Relaxed surfaces of SbBiSm2 (R-3m)

Miller indices refer to the conventional cell with roughly a = 4.5 Å, c = 22.0 Å. A slab's termination, or an adsorbate's site, needn't be the most stable one. Unless it was free, the lattice is the bulk crystal's, which may come from another functional.

A (10-14) slab (5 Bi, 5 Sb and 10 Sm atoms), relaxed in r2SCAN:
20
Lattice="4.5018 0 0 0 9.0066 0 0 0 28.2372" pbc="T T F"
Bi 2.251 2.249 7.623
Sb 2.251 6.758 7.689
Sm 0 4.536 7.864
Sm 0 8.975 7.889
Sm 2.251 2.222 10.932
Sm 2.251 6.784 10.903
Sb 0 0.002 10.95
Bi 0 4.501 10.959
Sm 0 0.029 14.096
Sb 2.251 2.25 14.119
Sm 0 4.471 14.141
Bi 2.251 6.753 14.119
Bi 0 0 17.278
Sm 2.251 2.278 17.305
Sb 0 4.499 17.287
Sm 2.251 6.723 17.334
Sm 0 4.532 20.348
Sm 0 8.971 20.374
Sb 2.251 6.749 20.549
Bi 2.251 2.252 20.615
